Hexagonal Sc3CuZn3Si2 from first principles

Sc3CuZn3Si2 was modelled from Sc3PtZn3Si2 (P-62m; itself a constructed crystal) by replacing Pt by Cu.

Method
The DFT code relaxed the cell in r2SCAN, with the DFT code's soft PAW datasets, plane waves to 500 eV, Gaussian smearing of 0.1 eV. A copy was also relaxed with PBEsol and the machine-learned potential PET-MAD-S 1.6.

Computing times, on virtual CPUs of a shared Intel Xeon server
Method | k-points | One run
r2SCAN | 6×6×8 | 90 s on 1 CPU
PBEsol | 6×6×8 | 64 s on 1 CPU
r2SCAN+SOC | 6×6×8 | 2.8 min on 1 CPU
HSE06 | 6×6×8 | 1.8 min on 6 CPUs
PET-MAD-S 1.6 | n/a | under 1 s on 1 CPU
One run is the wall time to compute the 9-atom cell from scratch, at fixed geometry with those k-points, plus any analysis of its bands, orbitals and charges, which differs between methods.

The resistivity is only the part that phonons cause in a perfect, ordered crystal, by the Boltzmann equation with harmonic phonons and no thermal expansion. In tests, half of 74 compounds measured 1.1 to 2 times r2SCAN's value, or 1.2 to 2.1 times PBEsol's, in part from their defects. A quarter measured more, carbides often several times as much, and a few about a third less than was computed. The mean over directions is the inverse of the mean conductivity, and is near a polycrystal's value.

Structure
The crystal is hexagonal (P-62m). Its primitive cell in fractional coordinates:
a, b, c = 6.439, 6.439, 4.048 Å; α, β, γ = 90°, 90°, 120°
Si 0.3333 0.6667 0.5
Si 0.6667 0.3333 0.5
Sc 0.4221 0 0
Sc 0.5779 0.5779 0
Sc 0 0.4221 0
Zn 0.7608 0 0.5
Zn 0.2392 0.2392 0.5
Zn 0 0.7608 0.5
Cu 0 0 0

Properties
Property | r2SCAN | PBEsol | PET-MAD-S 1.6
Formation energy (eV/atom) | −0.635 | −0.631 | −0.632
Volume per atom (Å³) | 16.15 | 15.79 | 16.18
Resistivity from phonons at 300 K (mean over directions), in μΩ cm | 25.4 | 24.7 | n/a
Bulk modulus (GPa) | n/a | 110 | 91

It has no band gap in r2SCAN, and the states at the Fermi level are mainly Sc d. It has none in HSE06 either.

Stability
At 0 K, r2SCAN finds no imaginary vibration in a supercell of 108 atoms.